Relaxed surfaces of SrLa4Pt4 (Pnma)

Miller indices refer to the conventional cell with roughly a = 8.0 Å, b = 15.5 Å, c = 8.1 Å. A slab's termination, or an adsorbate's site, needn't be the most stable one. Unless it was free, the lattice is the bulk crystal's, which may come from another functional.

A (311) slab (80 La, 80 Pt and 20 Sr atoms), relaxed in r2SCAN:
180
Lattice="16.9815 0 0 -5.6118 22.6559 0 0 0 28.0278" pbc="T T F"
Sr 6.897 18.14 7.768
Sr -0.117 7.209 8.082
La 12.14 8.608 8.058
Pt 2.837 11.939 8.071
La 10.375 4.434 8.439
La 10.473 22.348 8.387
Pt -2.263 9.478 8.519
La 0.091 11.141 8.549
Pt 4.797 15.777 8.59
Pt 7.836 21.099 8.648
La 1.264 3.679 8.717
La 2.041 14.755 8.713
Pt 2.914 20.546 8.727
La 3.35 8.973 8.835
La 11.744 17.462 8.937
Sr 8.487 7.794 8.977
Pt 15.671 2.646 9.129
Pt 3.045 6.069 9.132
La 9.7 13.788 9.103
Sr -1.74 19.233 9.111
La 5.493 12.761 9.166
Pt -4.718 20.346 9.296
Pt 5.565 0.774 9.355
La 4.97 3.745 9.542
Pt 5.951 9.64 9.521
Pt 10.594 10.661 9.574
La -1.819 15.444 9.592
Pt 9.14 16.82 9.577
Pt 7.836 4.766 9.674
La 13.43 11.753 9.907
Pt 11.502 6.617 9.991
La 3.372 17.966 9.976
La 2.583 0.101 10.129
La 5.147 21.416 10.102
La 8.152 1.795 10.232
Pt -0.845 5.227 10.315
Pt 12.231 14.622 10.258
Pt 0.528 17.055 10.28
Sr 13.57 0.902 10.49
Pt 10.924 2.64 10.569
Pt 0.877 9.145 10.614
Pt -0.577 13.217 10.647
La 6.675 16.051 10.833
La 8.865 19.665 10.802
La 13.286 4.445 10.913
La 1.144 20.886 10.871
La 14.815 8.071 11.039
Sr 2.483 11.861 11.025
Pt 3.784 14.619 11.032
Pt 2.604 2.954 11.235
La 7.958 10.689 11.271
La 5.674 7.209 11.429
Pt 7.854 13.512 11.397
Pt -3.631 16.969 11.4
Pt 11.042 22.203 11.396
Pt 5.826 18.858 11.477
La 1.646 6.202 11.582
La -0.254 2.413 11.802
La 11.261 8.909 11.898
Pt 5.067 10.34 12.02
Pt 6.593 4.027 12.069
La 9.601 5.234 12.068
Pt -1.679 20.977 12.071
Sr 5.166 1.152 12.24
Sr 10.961 12.538 12.181
La -4.485 19.814 12.15
La 10.258 16.17 12.311
La 1.108 15.025 12.521
Pt 8.27 0.043 12.589
Pt 8.369 7.995 12.643
La -0.613 11.176 12.624
Pt 13.537 10.729 12.731
Pt 6.76 21.313 12.66
La -1.109 18.055 12.764
Pt 1.731 18.405 12.763
Pt 12.607 6.633 13.102
La -2.864 14.215 13.057
La 11.09 1.472 13.256
Pt 14.035 2.564 13.345
Pt -0.049 8.223 13.304
La 5.048 13.061 13.308
Sr 4.278 16.692 13.411
Sr 15.55 5.415 13.451
La 2.802 9.411 13.472
La 3.865 20.213 13.563
La 4.026 4.149 13.779
Pt 10.155 18.888 13.764
La 9.288 22.243 13.841
Pt 9.469 10.328 13.944
Pt 7.234 15.643 13.949
Pt 4.136 7.013 14.079
Pt 1.901 12.328 14.084
La 2.082 0.413 14.186
La 7.343 18.507 14.248
Pt 1.215 3.768 14.264
La 7.505 2.443 14.465
Sr 7.092 5.964 14.617
La 8.568 13.245 14.556
Sr -4.18 17.241 14.576
La 6.322 9.595 14.719
Pt 11.419 14.433 14.724
Pt -2.665 20.092 14.682
La 0.28 21.184 14.772
Pt -1.238 16.023 14.926
La 14.234 8.441 14.971
Pt 9.638 4.251 15.264
La 12.479 4.6 15.264
Pt -2.167 11.927 15.297
Pt 4.609 1.343 15.367
La 11.983 11.48 15.404
Pt 3.001 14.661 15.385
Pt 3.099 22.613 15.439
La 10.262 7.631 15.507
La 1.112 6.486 15.716
Sr 0.409 10.118 15.847
Sr 6.204 21.504 15.788
La 15.855 2.842 15.878
Pt 13.049 1.679 15.957
Pt 6.303 12.316 16.008
La 1.769 17.422 15.96
Pt 4.777 18.629 15.958
La 0.109 13.747 16.13
La 11.624 20.243 16.226
La 9.724 16.454 16.446
Pt 0.328 0.453 16.632
Pt 5.544 3.798 16.55
Pt 15 5.687 16.628
Pt 3.515 9.143 16.631
La 5.695 15.446 16.598
La 3.412 11.967 16.757
Pt 8.766 19.702 16.793
Pt 7.585 8.037 16.996
Sr 8.887 10.795 17.002
La -3.445 14.585 16.988
La -1.916 18.211 17.115
La 10.226 1.77 17.156
La 2.504 2.991 17.226
La 4.695 6.605 17.195
Pt 11.946 9.439 17.381
Pt 10.493 13.511 17.414
Pt 0.446 20.015 17.458
Sr -2.2 21.754 17.538
Pt 10.842 5.601 17.747
Pt 12.215 17.429 17.713
Pt -0.861 8.034 17.77
La 3.217 20.861 17.796
La 6.223 1.24 17.926
La 8.787 22.555 17.899
Pt -0.132 16.039 18.037
La 7.998 4.69 18.052
La -2.06 10.903 18.12
La 13.188 7.212 18.436
Pt 3.533 17.89 18.354
Pt 2.23 5.836 18.451
Pt 0.776 11.995 18.454
Pt 5.419 13.016 18.507
La 6.4 18.911 18.486
Pt 16.087 2.31 18.731
Pt 5.804 21.882 18.673
Sr 13.11 3.423 18.916
La 1.669 8.868 18.925
La 5.877 9.895 18.862
Pt 8.325 16.587 18.896
Pt -4.302 20.01 18.899
La -0.374 5.194 19.091
Sr 2.883 14.862 19.051
La 8.02 13.683 19.193
Pt 8.455 2.11 19.301
La 9.328 7.901 19.315
La 10.106 18.977 19.311
Pt 3.533 1.557 19.38
Pt 6.573 6.879 19.438
La 11.279 11.515 19.479
Pt 13.633 13.178 19.509
La 0.897 0.308 19.64
La 0.994 18.222 19.589
Sr 11.487 15.447 19.945
Pt 8.533 10.717 19.957
La -0.77 14.047 19.97
Sr 4.473 4.516 20.26

A (231) slab (64 La, 64 Pt and 16 Sr atoms), relaxed in r2SCAN with the first 66 atoms held:
144
Lattice="17.9101 0 0 -3.6502 18.3953 0 0 0 27.4743" pbc="T T F"
Pt 9.711 11.23 11.595
Pt 14.037 11.269 11.65
Pt 11.481 15.18 11.585
La 16.045 8.858 11.668
La 1.124 13.788 11.782
Pt 7.502 16.614 11.796
La 2.266 17.868 11.882
La 4.14 8.727 11.962
Sr 6.462 11.517 11.997
Pt 9.966 6.383 12.145
Pt 11.903 2.462 12.197
La 16.64 5.205 12.168
La 14.863 14.46 12.247
La 1.866 0.111 12.299
Pt 7.281 2.509 12.262
Pt 3.442 11.741 12.311
La 8.858 14.14 12.275
La 10.12 18.186 12.327
Pt 0.757 7.868 12.429
La 11.994 9.045 12.406
Pt -1.18 11.788 12.377
Sr 4.262 2.733 12.577
La 6.584 5.523 12.612
La 4.807 14.777 12.691
La 9.6 0.463 12.792
Pt -0.429 16.032 12.777
Pt 14.596 2.982 12.924
La 12.589 5.393 12.906
Pt 1.012 3.02 12.978
Pt 13.503 17.465 12.989
La 2.413 5.745 13.399
Sr 11.903 12.53 13.415
Pt 6.758 8.72 13.621
Pt 14.689 7.603 13.853
Sr 9.544 3.793 14.059
La 1.124 10.578 14.076
Pt 2.524 13.302 14.496
Pt 4.294 17.253 14.486
La 8.858 10.93 14.568
Pt 6.851 13.341 14.55
Pt 3.965 0.291 14.697
La 11.847 15.86 14.683
La 16.64 1.545 14.783
La 14.863 10.8 14.862
Sr -0.725 13.589 14.897
Pt 2.779 8.455 15.046
Pt 4.716 4.535 15.098
La 9.453 7.278 15.068
La 7.676 16.532 15.148
La 6.584 1.863 15.227
La 12.589 2.183 15.199
Pt 0.094 4.581 15.163
Pt 14.166 13.814 15.212
La 1.671 16.212 15.176
Pt 11.481 9.94 15.329
La 4.807 11.117 15.307
Pt 9.544 13.861 15.277
Sr 14.985 4.806 15.477
La -0.603 7.595 15.512
La -2.38 16.85 15.592
La 2.413 2.535 15.692
Pt 10.295 18.105 15.678
Pt 7.409 5.054 15.825
La 5.402 7.465 15.806
Pt 9.966 1.143 15.889
Pt 11.735 5.093 15.879
Sr 2.423 17.834 8.025
La 15.814 6.41 8.467
Pt 3.931 4.728 8.583
La 5.663 6.984 8.562
Sr 13.562 9.44 8.78
La 8.29 11.528 8.834
Sr 11.29 0.892 8.871
Pt -1.27 9.108 8.886
La 2.139 2.735 9.129
Pt 3.582 8.918 9.124
Pt 0.999 13.543 9.067
La 10.996 6.697 9.377
La -1.663 12.136 9.396
La 4.166 12.64 9.442
Pt 14.58 14.386 9.407
La 9.309 15.876 9.377
Pt 1.243 0.017 9.475
La 6.138 3.063 9.456
Pt 6.093 9.877 9.507
Pt 14.254 0.209 9.563
Pt -0.391 4.471 9.599
Pt 10.683 9.546 9.634
La -0.756 16.009 9.561
La 5.507 16.435 9.577
La 1.703 6.683 9.661
La 13.057 16.802 9.714
Pt 8.245 0.85 9.887
Pt 7.945 5.757 9.878
Pt 6.884 13.875 9.912
Pt 4.076 0.725 9.998
La 12 12.697 9.999
La 13.81 3.418 10.106
Pt 2.938 15.428 10.109
Sr 1.263 10.396 10.18
Pt 13.93 6.498 10.524
La 9.581 3.506 10.602
Sr 16.876 1.705 10.919
Pt 4.199 5.761 11.09
La 8.234 8.514 11.075
La 13.213 7.809 16.399
Pt -0.662 10.562 16.384
Sr 4.571 14.617 16.556
La 11.865 12.816 16.872
Pt 7.517 9.825 16.95
Sr 2.273 5.927 17.294
Pt 0.599 0.895 17.366
La 7.636 12.905 17.368
La 9.447 3.625 17.475
Pt -0.539 15.597 17.477
Pt 14.562 2.448 17.562
Pt 13.502 10.566 17.597
Pt 13.202 15.473 17.587
Pt 10.763 6.777 17.84
La 1.834 9.639 17.813
La 4.74 17.916 17.76
La 4.292 0.314 17.913
Pt 3.928 11.852 17.875
Pt 7.193 16.113 17.911
La 12.289 18.283 17.897
La -0.629 3.682 18.032
Pt 15.354 6.445 17.967
La -2.602 13.259 18.018
Pt 2.293 16.306 17.999
La 12.137 0.447 18.097
Pt 6.867 1.937 18.067
La 5.199 4.187 18.078
La 10.451 9.626 18.098
La 1.397 13.588 18.346
Pt 2.538 2.78 18.407
Pt -0.045 7.405 18.351
La 13.157 4.795 18.64
Pt 4.807 7.215 18.588
Sr 10.156 15.431 18.603
Sr 7.884 6.883 18.694
La 15.783 9.339 18.912
Pt -0.394 11.594 18.891
La 5.633 9.913 19.007
Sr -2.536 16.884 19.45

A (132) slab (64 La, 64 Pt and 16 Sr atoms), relaxed in r2SCAN with the first 65 atoms held:
144
Lattice="17.8247 0 0 3.4965 18.4251 0 0 0 27.042" pbc="T T F"
Pt 13.319 4.207 11.553
Pt 4.989 17.368 11.576
Pt 8.942 4.116 11.68
La 3.376 6.549 11.673
La 15.385 6.838 11.745
Pt 2.92 9.374 11.667
La 0.435 1.591 11.816
La 17.036 16.022 11.785
Pt 11.18 0.018 11.867
La 8.278 1.095 12.032
Sr 5.807 3.878 12.012
Pt 18.496 13.111 11.983
La 9.929 10.279 12.072
Pt 5.197 13.03 12.096
La 7.114 15.457 12.098
La 14.093 1.256 12.282
Pt 16.01 3.682 12.285
La 11.278 6.433 12.309
La 12.929 15.617 12.349
Pt 2.712 3.601 12.398
Sr 15.4 12.835 12.368
Pt 10.027 16.695 12.513
La 4.171 0.69 12.595
La 5.822 9.874 12.635
La 2.947 15.122 12.564
Pt 18.287 7.338 12.714
La 17.831 10.163 12.707
Pt 12.265 12.596 12.701
Pt 7.888 12.505 12.827
Pt 19.714 17.77 12.805
La 13.665 9.828 13.174
Sr 11.126 2.879 13.403
Pt 8.6 7.958 13.639
Pt 5.5 6.665 13.651
Sr 2.974 11.744 13.888
La 18.26 4.795 14.117
Pt 6.212 2.118 14.463
Pt 15.707 15.279 14.486
Pt 1.835 2.027 14.59
La 14.093 4.46 14.583
Pt 13.638 7.285 14.577
La 8.278 4.749 14.655
La 9.929 13.933 14.695
La 14.65 17.927 14.726
Pt 7.569 16.354 14.777
Sr 16.524 1.789 14.922
Pt 11.388 11.022 14.893
La 4.667 17.431 14.941
La 2.822 8.19 14.981
Pt 15.915 10.941 15.005
La 17.831 13.368 15.008
Pt 8.903 1.593 15.195
La 4.171 4.344 15.219
La 10.483 17.592 15.192
Pt 13.429 1.512 15.307
Sr 8.293 10.746 15.278
La 5.822 13.528 15.259
Pt 2.92 14.606 15.423
La 16.54 7.785 15.545
La 13.665 13.033 15.474
La 18.385 17.026 15.505
Pt 11.18 5.249 15.623
La 10.724 8.074 15.617
Pt 5.158 10.507 15.61
Pt 12.607 15.681 15.714
Sr 17.374 16.07 7.823
Pt 19.497 10.878 8.1
Pt 4.519 11.633 8.074
La 14.733 8.892 8.529
Sr 4.389 14.777 8.579
La 7.592 3.907 8.715
La 10.144 8.47 8.732
Sr 12.809 5.814 8.789
Pt 2.815 6.484 8.901
La 4.813 8.89 8.92
Pt 15.814 6.362 8.978
Pt 0.48 1.831 9.099
Pt 8.506 1.178 9.225
La 6.388 18.099 9.197
La 15.352 2.943 9.326
La 17.298 12.426 9.281
Pt 7.573 15.438 9.27
La 14.183 17.52 9.251
La 3.427 3.398 9.371
La 18.619 8.578 9.441
Pt 9.902 11.236 9.413
Pt 13.664 0.442 9.535
Pt 5.424 5.646 9.471
Pt 9.876 5.636 9.538
La 6.954 12.229 9.584
Pt 12.553 15.213 9.567
La 10.158 17.183 9.551
Pt 15.288 14.688 9.794
Pt 19.32 14.893 9.828
La 19.968 17.744 9.817
Pt 5.385 1.382 9.948
La 11.121 2.71 9.933
La 12.885 11.909 9.901
Pt 7.52 9.476 10.141
Sr 18.223 4.973 10.217
La 2.969 11.928 10.39
Pt 12.43 8.759 10.541
Pt 15.663 10.2 10.689
Sr 10.033 13.875 10.792
La 7.569 6.827 11.153
Pt 18.611 10.447 15.931
La 6.492 7.799 16.129
Sr 4.005 0.697 16.463
Pt 16.269 4.354 16.608
Pt 1.708 5.867 16.748
La 11.094 2.69 16.883
Sr 13.743 9.768 17.073
Pt 6.617 5.164 17.2
La 1.179 2.631 17.401
La 3.001 11.869 17.379
Pt 8.726 13.22 17.361
La 6.955 2.354 17.495
La 15.459 15.345 17.462
Pt 16.04 18.231 17.545
Pt 20.194 18.376 17.488
La 13.449 6.254 17.642
Pt 8.675 8.937 17.795
Pt 4.199 8.971 17.773
Pt 18.277 14.243 17.754
La 7.448 15.837 17.761
Pt 5.055 17.771 17.757
La 14.73 1.986 17.902
Pt 4.148 3.347 17.86
La 10.675 11.198 17.943
La 16.63 11.78 18.002
La 3.444 15.457 18.046
Pt 9.982 17.616 18.01
Pt 5.657 13.408 18.065
La 11.201 14.888 18.087
Pt 13.64 12.842 18.196
La 9.206 6.041 18.315
Pt 16.004 8.118 18.301
Pt 11.387 8.156 18.379
Sr 19.068 8.769 18.531
Sr 13.086 18.142 18.48
La 3.975 6.144 18.572
La 6.478 10.657 18.602
La 17.229 5.65 18.746
Sr 18.063 16.934 19.488

A (152) slab (80 La, 80 Pt and 20 Sr atoms), relaxed in r2SCAN with the first 74 atoms held:
180
Lattice="17.8247 0 0 -0.1141 23.3403 0 0 0 29.0388" pbc="T T F"
Pt 14.676 20.843 12.128
Pt 10.027 18.989 12.317
Sr 2.974 13.852 12.414
Pt 11.18 7.129 12.475
La 3.932 22.379 12.47
La 2.822 10.137 12.587
La 11.774 21.845 12.555
La 17.59 21.938 12.838
Pt 16.93 1.638 12.868
Pt 1.889 19.957 12.868
Pt 12.553 1.518 12.968
La 16.54 9.605 13.032
La 7.668 21.313 13
Sr 9.417 1.204 13.23
La 11.153 4.316 13.2
Pt 16.218 6.244 13.215
La 10.724 9.867 13.174
Pt 11.388 12.902 13.207
Pt 15.915 12.796 13.296
Pt 1.796 0.947 13.446
Pt 6.322 0.84 13.535
Pt 1.493 7.499 13.527
La 6.557 9.426 13.542
Sr 8.293 12.538 13.511
La 6.986 3.876 13.568
La 1.171 4.138 13.71
La 9.929 15.77 13.742
Pt 5.158 12.224 13.774
Pt 0.781 12.105 13.874
La 0.007 15.145 13.904
Pt 15.707 17.126 13.874
La 14.889 3.605 14.155
La 5.822 15.238 14.186
Pt 6.531 6.613 14.266
La 13.665 14.704 14.272
Sr 14.622 23.231 14.328
Pt 7.569 18.094 14.425
Pt 2.92 16.24 14.614
Sr 13.692 11.103 14.711
Pt 4.073 4.381 14.772
La 14.65 19.63 14.767
La 13.539 7.389 14.884
La 4.667 19.096 14.852
La 10.483 19.19 15.135
Pt 12.607 17.209 15.164
Pt 9.709 22.23 15.165
La 9.433 6.856 15.329
La 0.561 18.564 15.297
Pt 5.331 22.11 15.265
La 4.046 1.568 15.497
Pt 9.111 3.495 15.512
La 3.617 7.118 15.471
Pt 4.281 10.154 15.504
Sr 2.196 21.796 15.527
Pt 8.808 10.047 15.593
Pt 12.399 21.539 15.743
Pt 12.211 4.75 15.823
La 17.275 6.678 15.839
Sr 1.186 9.79 15.808
Pt 16.926 21.432 15.832
La 17.704 1.128 15.865
La 11.888 1.389 16.007
La 2.822 13.022 16.039
Pt 15.876 9.476 16.071
Pt 11.498 9.356 16.171
La 10.724 12.396 16.201
Pt 8.6 14.377 16.171
La 7.782 0.857 16.452
La 16.54 12.489 16.483
Pt 17.248 3.865 16.563
La 6.557 11.956 16.569
Sr 7.515 20.483 16.625
Pt 0.462 15.346 16.722
Pt 13.638 13.492 16.911
Sr 17.508 19.612 7.552
La 17.364 15.875 8.436
La 13.433 15.569 8.62
Sr 6.511 8.355 8.71
La 3.819 4.586 8.879
La 2.72 10.02 8.871
Pt 15.531 13.577 9.015
La 3.401 15.412 9.021
Pt 12.369 18.4 9.049
Pt 15.246 17.737 9.235
Pt 1.631 17.864 9.241
Pt 3.628 7.347 9.344
La 14.263 20.688 9.364
Pt 3.056 12.639 9.72
La 10.23 20.354 9.657
Sr 9.978 16.526 9.807
La 2.499 20.592 9.843
Pt 12.135 22.671 9.835
Pt 3.887 0.2 9.93
Pt 17.387 21.51 9.96
La 11.2 2.103 10.104
La 1.198 0.994 10.383
La 6.997 1.304 10.524
Sr 16.472 3.981 10.605
Pt 6.234 4.433 10.612
Pt 0.471 9.773 10.627
La 10.035 12.875 10.635
Pt 1.686 4.036 10.71
La 0.073 12.642 10.655
La 1.034 6.967 10.765
La 5.905 12.251 10.765
Pt 9.34 22.917 10.784
Pt 4.969 9.366 10.92
Pt 0.84 15.62 10.932
La 14.676 0.742 10.981
Pt 5.322 15.493 11.132
Pt 8.908 3.596 11.236
La 13.897 6.574 11.243
La 13.885 12.125 11.195
Pt 13.504 3.631 11.313
Pt 8.222 10.345 11.259
Pt 12.311 14.888 11.275
La 17.161 18.632 11.29
La 8.558 6.638 11.449
Sr 15.479 15.383 11.394
Pt 7.981 14.804 11.496
La 7.081 17.839 11.604
La 12.84 17.975 11.854
Pt 5.052 19.811 11.926
Sr 4.048 2.633 11.969
La 4.587 6.419 11.968
La 3.138 17.504 11.963
Pt 13.579 9.238 12.356
Pt 14.849 1.757 16.683
La 6.017 4.576 17.071
Sr 6.556 8.362 17.07
Pt 5.438 14.523 17.113
La 7.351 16.831 17.076
La 15.474 16.359 17.185
La 3.408 16.495 17.435
Pt 2.509 19.531 17.543
La 2.045 4.357 17.59
Sr 12.835 18.951 17.645
Pt 14.924 7.363 17.726
La 11.153 15.702 17.749
Pt 2.382 0.649 17.779
La 14.531 4.42 17.796
Pt 1.696 7.398 17.803
Pt 16.003 19.447 17.764
La 14.429 22.209 17.844
Pt 5.167 18.842 17.907
Pt 5.634 1.628 18.118
La 13.752 10.252 18.058
Pt 9.649 18.715 18.107
La 9.569 4.027 18.274
Pt 8.917 6.958 18.329
Pt 1.149 11.417 18.255
La 4.584 22.084 18.274
Pt 10.133 1.221 18.412
Pt 4.369 6.561 18.427
Sr 11.957 7.013 18.434
La 0.455 21.46 18.404
La 10.416 21.693 18.384
La 3.607 9.69 18.515
La 9.406 10 18.656
La 17.228 8.892 18.935
Pt 6.716 10.794 19.109
Pt 10.927 12.824 19.079
Pt 16.179 11.663 19.204
La 7.991 13.742 19.196
Sr 0.511 17.808 19.232
Pt 7.433 21.696 19.319
La 0.259 13.981 19.381
Pt 6.975 3.648 19.694
La 14.051 13.647 19.675
Pt 8.858 16.471 19.798
Pt 13.068 16.597 19.803
Pt 15.945 15.935 19.989
La 7.088 18.922 20.018
Pt 12.783 20.757 20.024
La 7.884 0.975 20.168
La 6.785 6.408 20.16
Sr 4.093 2.639 20.329
La 14.882 18.765 20.419
La 10.95 18.46 20.602
Sr 10.806 14.723 21.487

A (111) slab (32 La, 32 Pt and 8 Sr atoms), relaxed in r2SCAN with the first 29 atoms held:
72
Lattice="11.3004 0 0 5.6052 15.998 0 0 0 26.9636" pbc="T T F"
La 8.489 4.014 11.29
La 6.631 0.267 11.979
La 8.326 15.975 11.962
Pt 2.426 5.829 12.065
Pt 10.889 5.83 12.064
La 4.556 11.626 12.314
Pt 7.059 10.181 12.608
Pt 10.287 13.617 12.624
La 8.489 7.704 12.683
La 4.579 7.933 12.861
La 12.205 3.032 13.106
Pt 13.215 10.004 13.079
Pt 9.295 1.965 13.185
Pt 6.553 5.369 13.283
Pt 4.152 1.787 13.655
La 15.856 15.317 13.707
La 10.306 10.753 13.843
Sr 7.443 13.129 13.916
Sr 13.03 13.151 13.858
Sr 3.767 4.864 14.622
Sr 9.481 4.842 14.68
La 12.205 7.241 14.695
La 6.654 2.677 14.831
Pt 1.454 0.208 14.883
Pt 4.658 12.624 15.255
Pt 7.61 0.031 15.353
La 10.306 14.961 15.432
Pt 9.295 7.99 15.459
La 6.631 10.061 15.676
La 6.546 4.223 8.088
Sr 13.171 15.237 8.364
La 4.101 0.996 8.565
Pt 3.651 3.865 8.572
Pt 9.381 3.397 8.775
Sr 9.303 7.01 8.943
Sr 3.795 6.854 9.093
La 12.061 4.497 9.514
Pt 6.736 1.964 9.662
La 6.474 9.321 9.947
Pt 10.533 14.61 9.901
La 10.466 0.934 10.305
Pt 1.937 2.143 10.379
Pt 6.62 6.397 10.403
La 8.426 12.6 10.382
Pt 3.555 9.556 10.559
La 12.156 12.157 10.586
Pt 9.568 9.889 10.854
La 12.173 8.335 11.067
Pt 14.357 14.22 11.108
La 4.582 3.766 11.302
Pt 5.937 14.21 11.26
Pt 12.24 4.384 15.816
La 13.877 10.326 15.942
Pt 4.067 7.763 15.998
La 6.626 6.322 16.333
Pt 11.53 12.22 16.425
La 10.138 1.879 16.592
Pt 8.761 12.275 16.59
La 2.809 2.049 16.651
La 6.451 14.118 16.987
Pt 5.168 3.839 17.222
Pt 8.074 3.891 17.216
La 13.763 13.84 17.309
Pt 12.743 7.909 17.554
La 10.35 9.648 17.554
Pt 4.722 11.547 17.803
La 10.353 5.698 18.015
Pt 7.57 8.599 18.025
La 2.869 5.438 18.056
Pt 12.086 3.404 18.426
La 4.598 8.907 18.637
Sr 7.419 11.372 19.314

A (250) slab (80 La, 80 Pt and 20 Sr atoms), relaxed in r2SCAN with the first 64 atoms held:
180
Lattice="8.0223 0 0 0 49.7952 0 0 0 27.5417" pbc="T T F"
Sr 0.044 6.16 11.631
La 6.698 9.451 11.624
Sr 3.967 31.058 11.631
La 5.335 34.348 11.624
Pt 3.086 18.479 11.729
Pt 0.925 43.377 11.729
Pt 4.368 11.163 11.897
La 2.687 21.541 11.894
Pt 7.666 36.061 11.897
La 1.324 46.439 11.894
Pt 2.921 5.365 12.229
Pt 1.09 30.262 12.229
La 2.62 8.686 12.545
La 1.391 33.584 12.545
La 6.631 13.574 12.604
La 5.402 38.472 12.604
Pt 6.932 16.896 12.92
Pt 5.101 41.793 12.92
La 6.698 0.719 13.256
Pt 0.357 11.097 13.252
La 5.335 25.617 13.256
Pt 3.654 35.995 13.252
Pt 7.097 3.781 13.421
Pt 4.936 28.679 13.421
La 2.687 12.81 13.525
Sr 4.056 16.1 13.519
La 1.324 37.707 13.525
Sr 7.978 40.998 13.519
Pt 0.357 21.329 13.615
Pt 3.654 46.226 13.615
La 1.391 24.52 13.735
La 2.62 49.417 13.735
La 5.402 19.458 13.807
La 6.631 44.356 13.807
Pt 4.368 22.649 13.927
Pt 7.666 47.547 13.927
Sr 3.967 2.98 14.023
La 5.335 6.271 14.016
Sr 0.044 27.878 14.023
La 6.698 31.168 14.016
Pt 0.925 15.299 14.121
Pt 3.086 40.197 14.121
Pt 7.666 7.983 14.289
La 1.324 18.361 14.286
Pt 4.368 32.881 14.289
La 2.687 43.259 14.286
Pt 1.09 2.185 14.622
Pt 2.921 27.082 14.622
La 1.391 5.506 14.937
La 2.62 30.404 14.937
La 5.402 10.394 14.996
La 6.631 35.291 14.996
Pt 5.101 13.716 15.312
Pt 6.932 38.613 15.312
Pt 3.654 7.917 15.645
La 6.698 22.437 15.648
Pt 0.357 32.815 15.645
La 5.335 47.334 15.648
Pt 4.936 0.601 15.813
Pt 7.097 25.498 15.813
La 1.324 9.63 15.918
Sr 7.978 12.92 15.911
La 2.687 34.527 15.918
Sr 4.056 37.818 15.911
La 6.995 20.117 8.045
La 5.038 45.015 8.045
Sr 4.01 22.454 8.375
Sr 0.001 47.351 8.375
La 7.041 7.074 8.501
Pt 6.919 23.294 8.512
La 4.992 31.972 8.501
Pt 5.114 48.192 8.512
Sr 3.916 9.266 8.903
Pt 7.091 10.174 8.89
Pt 0.068 17.411 8.886
La 2.571 19.014 8.904
Sr 0.096 34.164 8.903
Pt 4.943 35.072 8.89
Pt 3.943 42.309 8.886
La 1.44 43.911 8.904
La 6.352 0.958 9.234
La 5.485 12.551 9.171
La 5.682 25.856 9.234
La 6.548 37.449 9.171
Pt 7.982 4.238 9.284
La 2.64 5.598 9.251
Pt 1.069 21.554 9.325
Pt 4.051 29.135 9.284
La 1.372 30.495 9.251
Pt 2.942 46.452 9.325
Pt 3.527 2.672 9.379
La 1.279 24.771 9.35
Pt 0.485 27.57 9.379
La 2.732 49.668 9.35
Pt 1.14 8.423 9.879
Pt 7.493 14.328 9.855
Pt 2.872 33.321 9.879
Pt 4.54 39.226 9.855
La 1.234 11.903 10.203
Pt 5.059 20.053 10.246
La 2.777 36.8 10.203
Pt 6.975 44.95 10.246
La 5.55 16.73 10.287
La 6.483 41.628 10.287
Pt 5.002 6.959 10.708
Pt 7.031 31.856 10.708
La 5.488 4.041 10.88
La 6.545 28.938 10.88
Pt 3.655 24.559 11.008
Pt 0.356 49.456 11.008
Pt 3.857 14.052 11.092
La 1.499 15.924 11.055
Pt 0.154 38.95 11.092
La 2.512 40.821 11.055
Sr 7.936 19.286 11.26
La 6.597 22.644 11.323
Sr 4.098 44.184 11.26
La 5.436 47.541 11.323
La 1.368 2.712 11.412
La 2.643 27.61 11.412
Pt 4.365 0.837 11.551
Pt 7.669 25.735 11.551
Pt 3.658 18.243 15.991
Pt 0.354 43.14 15.991
La 6.654 16.368 16.13
La 5.379 41.266 16.13
La 2.586 21.334 16.219
La 1.425 46.232 16.219
Sr 3.925 24.692 16.282
Sr 0.087 49.589 16.282
La 6.524 3.157 16.487
Pt 4.165 5.028 16.45
Pt 7.666 19.419 16.534
La 5.51 28.054 16.487
Pt 7.868 29.925 16.45
Pt 4.367 44.317 16.534
La 2.534 15.04 16.661
La 1.477 39.937 16.661
Pt 3.02 12.122 16.834
Pt 0.991 37.019 16.834
La 2.472 2.35 17.255
La 6.788 7.178 17.339
Pt 1.048 23.925 17.296
La 1.539 27.248 17.255
La 5.245 32.075 17.339
Pt 2.963 48.823 17.296
Pt 0.529 4.752 17.686
Pt 6.883 10.657 17.663
Pt 3.482 29.65 17.686
Pt 5.151 35.555 17.663
Pt 4.496 16.408 18.163
La 5.29 19.207 18.191
Pt 5.08 22.424 18.217
Pt 7.538 41.306 18.163
La 6.743 44.105 18.191
Pt 6.953 47.321 18.217
La 5.383 13.483 18.29
Pt 0.04 14.843 18.258
La 1.671 18.122 18.308
La 6.651 38.38 18.29
Pt 3.971 39.74 18.258
La 2.341 43.02 18.308
La 2.537 6.529 18.371
La 1.474 31.427 18.371
La 5.452 0.067 18.638
Sr 4.107 9.814 18.638
La 6.582 24.964 18.638
Sr 7.927 34.712 18.638
Pt 7.955 1.669 18.655
Pt 0.932 8.906 18.652
Pt 4.079 26.566 18.655
Pt 3.079 33.804 18.652
La 0.981 12.006 19.04
Pt 2.908 20.684 19.03
La 3.03 36.904 19.04
Pt 1.103 45.581 19.03
Sr 8.021 21.524 19.167
Sr 4.012 46.422 19.167
La 2.984 23.861 19.496
La 1.027 48.759 19.496
